Relaxed structures from a DFT study of an extra H atom in amorphous Ta4N5

They can include metastable forms, forms that only their symmetry keeps from distorting, and reference structures, such as a clean host or a free molecule. Many lattices were held, and may come from another functional. Learned potentials proposed many of the starting structures, and made any amorphous part.

A cell of the glass with one added H atom (1 H, 65 N and 52 Ta atoms), relaxed in r2SCAN:
118
Lattice="10.8983 -0.045 0.0814 -0.0471 11.2938 0.0448 0.0775 0.0437 11.3738" pbc="T T T"
Ta 1.476 0.042 0.094
N 7.649 1.253 0.189
N 4.369 7.31 0.232
N 10.536 9.813 0.216
N 7.738 9.552 0.308
Ta 6.051 2.764 0.365
Ta 1.011 8.134 0.428
N 10.235 6.774 0.539
N 4.704 4.355 0.739
Ta 8.519 5.63 0.674
Ta 6.171 11.089 0.678
Ta 3.11 2.911 0.806
N 4.62 1.319 0.855
Ta 6.477 8.027 0.985
Ta 9.021 11.252 1.009
N 4.899 9.52 1.142
N 2.307 9.616 1.118
N 9.725 3.888 1.375
N 1.415 4.114 1.489
Ta 9.234 8.4 1.476
N 1.975 1.24 1.778
Ta 0.139 2.361 1.803
Ta 3.627 11.036 2.018
N 1.719 7.15 2.082
Ta 3.694 8.111 2.146
N 7.259 5.155 2.193
N 9.167 1.437 2.473
N 6.465 2.733 2.491
N 8.834 10.109 2.684
Ta 5.338 4.547 2.768
Ta 8.397 3.524 2.931
N 4.038 6.161 2.897
N 5.816 11.153 2.857
Ta 2.266 5.295 3.007
N 3.532 3.465 3.081
N 6.029 7.809 3.061
N 9.466 7.55 3.302
Ta 7.767 6.551 3.613
Ta 0.436 8.028 3.554
Ta 6.933 9.723 3.555
Ta 2.409 1.909 3.758
H 1.144 10.549 3.844
N 3.016 0.051 3.876
N 0.361 1.94 3.881
Ta 9.612 0.182 3.996
Ta 6.506 1.411 3.987
N 0.258 10.045 4.015
N 9.104 4.931 4.131
N 2.972 8.273 4.159
N 1.032 6.103 4.468
N 5.951 5.298 4.639
N 8.067 2.539 4.776
Ta 4.712 7.029 4.763
N 7.726 11.114 4.869
N 4.892 1.655 4.983
Ta 3.712 9.948 5.048
Ta 4.352 3.734 5.223
N 5.539 8.999 5.195
Ta 10.031 5.838 5.61
N 2.42 2.728 5.71
N 8.108 6.877 5.665
Ta 1.936 4.787 5.841
N 10.687 7.866 5.782
Ta 1.971 7.599 5.872
N 10.24 0.396 5.981
Ta 0.495 2.24 6.014
N 10.861 4.056 6.293
N 2.125 9.613 6.269
Ta 0.101 9.906 6.289
Ta 6.74 5.577 6.54
Ta 7.669 2.752 6.649
N 5.754 3.473 6.858
Ta 4.899 1.274 6.958
Ta 8.945 8.068 7.147
N 4.276 10.628 7.069
Ta 8.452 11.15 7.119
N 6.788 0.901 7.264
N 2.15 6.134 7.345
Ta 5.42 8.95 7.261
N 8.32 4.558 7.391
N 7.333 9.446 7.432
Ta 4.144 6.356 7.712
N 8.995 1.939 7.937
N 10.043 6.276 7.862
N 0.733 2.283 8.083
N 0.561 10.706 8.172
Ta 2.333 9.595 8.318
N 3.783 2.101 8.38
Ta 10.091 3.925 8.396
N 6.098 5.669 8.51
Ta 0.87 6.739 8.715
N 3.937 8.224 8.744
Ta 5.378 3.591 8.87
N 3.667 4.691 9.078
Ta 8.158 6.145 9.087
Ta 2.291 3.159 9.21
N 0.883 4.691 9.214
Ta 10.368 1.161 9.301
N 8.847 8.079 9.285
N 8.734 10.987 9.261
Ta 7.204 1.192 9.366
Ta 10.305 9.534 9.456
Ta 7.214 9.415 9.635
N 1.129 8.538 9.672
N 7.115 3.232 9.943
Ta 5.62 7.172 9.867
N 2.808 10.759 9.87
N 5.711 10.884 9.9
Ta 4.233 1.026 10.204
N 9.348 4.816 10.219
Ta 4.301 9.404 10.576
N 2.27 1.853 10.678
N 1.835 6.47 10.774
Ta 3.586 5.539 10.875
Ta 8.98 2.9 10.985
N 7.154 6.469 11.001
Ta 0.401 5.081 11.285
N 10.592 1.34 11.416

A cell of the glass with one added H atom (1 H, 65 N and 52 Ta atoms), relaxed in r2SCAN:
118
Lattice="11.1636 0.2478 0.2012 0.2435 11.2191 0.0495 0.196 0.0477 11.1104" pbc="T T T"
N 1.557 8.755 0.119
Ta 1.359 3.421 0.205
N 5.883 4.226 0.211
Ta 11.314 10.588 0.269
N 0.348 1.352 0.413
N 5.283 6.859 0.644
N 7.843 9.698 0.555
N 3.102 4.62 0.679
Ta 3.584 8.38 0.719
N 5.861 1.347 0.833
Ta 4.457 2.849 0.931
N 0.34 5.19 1.035
Ta 7.105 5.699 1.034
N 10.291 8.879 1.087
N 3.664 10.733 1.398
N 8.902 4.777 1.611
Ta 6.417 8.367 1.567
Ta 1.975 0.979 1.726
N 2.317 6.989 1.651
N 0.84 10.584 2.044
N 8.053 0.731 2.131
Ta 0.899 8.401 2.132
N 1.5 3.055 2.212
Ta 10.176 1.047 2.328
Ta 8.974 9.831 2.329
Ta 10.042 6.667 2.351
Ta 1.957 5.211 2.505
N 4.537 8.42 2.599
N 4.119 2.403 2.742
N 6.707 6.467 2.846
Ta 6.325 1.498 2.872
N 7.183 9.255 3.298
Ta 3.816 10.184 3.317
N 6.667 3.487 3.367
Ta 8.586 4.131 3.49
N 9.959 8.316 3.495
N 5.097 0.154 3.675
N 9.858 2.644 3.66
N 3.641 5.636 3.712
Ta 0.716 2.615 3.972
N 10.077 10.977 3.984
N 2.124 8.887 4.061
Ta 1.18 10.834 4.109
N 0.943 4.751 4.232
Ta 7.865 7.457 4.179
Ta 5.757 5.146 4.288
N 9.337 5.853 4.304
Ta 3.627 7.636 4.316
N 7.301 0.914 4.747
Ta 3.92 1.706 4.654
Ta 6.589 10.239 5.034
N 4.897 9.097 5.2
Ta 10.186 9.345 5.211
N 3.041 11.235 5.244
Ta 9.159 1.33 5.344
N 2.226 2.736 5.357
Ta 2.782 4.762 5.455
N 11.277 1.281 5.607
Ta 6.441 2.752 5.556
N 4.631 3.83 5.576
N 6.447 6.624 5.584
N 8.237 8.996 5.67
N 8.49 3.252 5.789
Ta 10.921 5.842 5.879
N 11.358 7.702 5.866
Ta 8.036 5.265 6.08
N 3.326 6.839 6.255
Ta 1.776 8.601 6.399
N 4.952 1.354 6.468
Ta 1.696 1.154 6.654
H 10.687 3.858 6.887
N 1.304 5.197 6.917
Ta 5.03 7.894 6.905
Ta 4.149 10.485 7.013
N 6.357 10.251 7.229
N 9.388 6.447 7.282
N 10.601 9.634 7.279
N 8.623 0.857 7.445
Ta 8.469 10.048 7.368
N 1.885 10.391 7.44
Ta 4.274 3.266 7.597
Ta 6.392 1.059 7.919
Ta 8.803 2.967 7.881
N 7.473 4.657 7.993
N 2.555 2.38 8.096
Ta 2.839 5.978 8.133
Ta 0.837 3.662 8.199
N 1.474 7.692 8.181
Ta 10.568 7.805 8.181
N 0.262 1.565 8.296
Ta 10.977 11.14 8.513
Ta 7.789 6.612 8.584
N 6.111 7.656 8.603
N 4.572 4.879 8.745
N 8.705 8.613 8.964
N 3.806 10.87 9.14
N 5.255 2.214 9.175
N 10.065 4.004 9.204
Ta 2.344 9.302 9.284
Ta 6.628 3.585 9.467
Ta 1.926 1.121 9.664
N 1.533 4.901 9.655
Ta 6.793 9.229 9.745
N 6.837 11.232 9.732
N 3.375 7.263 9.972
N 8.208 2.433 10.055
N 10.826 7.095 10.141
N 9.934 11.303 10.167
Ta 10.263 2.243 10.323
N 8.325 6.017 10.39
Ta 4.55 5.672 10.652
Ta 4.609 0.183 10.762
Ta 10.232 5.243 10.871
Ta 1.554 6.662 10.904
Ta 9.091 7.984 11.016
N 3.196 1.917 11.085
Ta 7.966 0.612 11.237
N 5.49 9.406 11.184

A cell of the glass with one added H atom (1 H, 65 N and 52 Ta atoms), relaxed in r2SCAN:
118
Lattice="11.4578 0.0755 -0.0784 0.0746 11.0263 -0.0759 -0.0789 -0.076 11.0974" pbc="T T T"
N 3.647 3.096 0.03
Ta 6.348 7.707 0.091
Ta 4.425 5.235 0.215
Ta 10.733 4.761 0.259
N 0.27 6.586 0.309
Ta 9.73 10.101 0.265
Ta 0.819 8.61 0.415
N 8.097 8.615 0.545
Ta 3.768 8.729 0.671
N 1.486 1.603 0.778
N 3.754 10.721 0.779
N 6.649 0.75 0.884
Ta 5.458 2.562 1.008
N 10.407 0.987 1.13
N 6.338 5.919 1.073
Ta 9.938 7.498 1.19
Ta 8.478 1.917 1.288
N 1.176 4.152 1.284
Ta 8.249 5.03 1.633
N 2.43 7.88 1.802
N 0.942 10.018 1.84
N 5.543 8.705 1.902
N 6.953 3.347 2.04
N 9.869 3.767 1.958
N 3.49 5.38 1.996
Ta 1.435 6.104 1.957
Ta 0.068 2.511 2.101
Ta 2.972 3.447 2.234
N 4.044 1.716 2.324
N 9.645 9.486 2.316
Ta 5.272 11.015 2.285
Ta 2.267 0.432 2.402
Ta 7.639 8.833 2.595
N 8.598 6.971 2.788
Ta 5.654 4.882 2.887
Ta 10.957 10.978 2.952
N 8.881 1.484 3.331
Ta 1.472 8.805 3.446
Ta 10.175 5.264 3.492
N 7.774 4.898 3.73
N 0.692 6.145 3.732
N 6.594 10.214 3.671
Ta 10.282 8.109 3.958
Ta 7.361 2.806 4.074
N 5.419 6.496 4.09
Ta 5.211 8.548 4.122
N 2.784 3.516 4.228
N 11.333 3.561 4.158
N 1.349 10.833 4.179
H 4.763 0.224 4.318
Ta 4.509 2.093 4.346
Ta 1.367 2.002 4.617
Ta 7.594 6.831 4.748
N 3.224 8.531 4.657
N 8.512 8.801 4.73
N 5.508 3.871 4.832
Ta 9.968 2.037 4.959
Ta 3.279 10.578 5.072
N 9.785 6.405 5.298
N 0.531 8.39 5.327
Ta 7.746 10.584 5.295
Ta 1.085 4.949 5.393
N 6.542 1.563 5.712
N 8.596 3.381 5.733
N 3.073 1.571 5.832
Ta 11.439 10.494 5.75
N 2.969 5.694 5.893
N 6.06 8.082 5.901
N 9.379 0.339 6.017
Ta 5.149 6.174 6.151
Ta 2.349 7.516 6.189
N 0.256 1.482 6.283
Ta 3.3 3.62 6.315
N 7.144 5.659 6.368
Ta 6.565 3.595 6.611
Ta 11.014 7.347 6.795
N 1.937 10.166 6.848
N 11.344 4.843 6.886
Ta 9.242 4.945 6.911
N 4.559 10.578 6.984
N 7.317 10.128 7.128
N 4.84 4.565 7.498
N 10.742 9.424 7.471
N 4.117 7.522 7.575
Ta 2.982 0.817 7.742
Ta 5.973 0.971 7.658
Ta 5.607 9.119 7.737
Ta 0.256 2.897 7.767
Ta 9.245 10.824 7.924
N 1.27 7.452 8.013
N 9.554 6.718 8.05
N 2.374 2.887 8.156
N 7.987 4.161 8.333
N 10.463 1.277 8.466
Ta 1.095 9.517 8.626
N 7.689 1.166 8.908
Ta 4.363 3.297 8.96
Ta 2.974 7.016 9.105
Ta 9.093 2.652 9.213
N 1.756 0.332 9.306
N 4.558 1.202 9.252
N 6.997 6.875 9.41
N 8.67 9.642 9.496
Ta 8.802 7.58 9.578
N 11.113 3.485 9.712
N 2.844 5.108 9.73
N 5.721 9.274 9.793
Ta 7.348 4.926 10.01
N 2.32 8.656 10.124
Ta 7.019 10.756 10.104
N 11.343 10.074 10.182
Ta 11.368 1.119 10.348
Ta 1.665 3.54 10.372
N 5.755 3.836 10.409
Ta 3.004 1.009 10.651
N 4.339 7.058 10.663
N 9.007 5.963 10.934
N 8.435 3.388 11.004
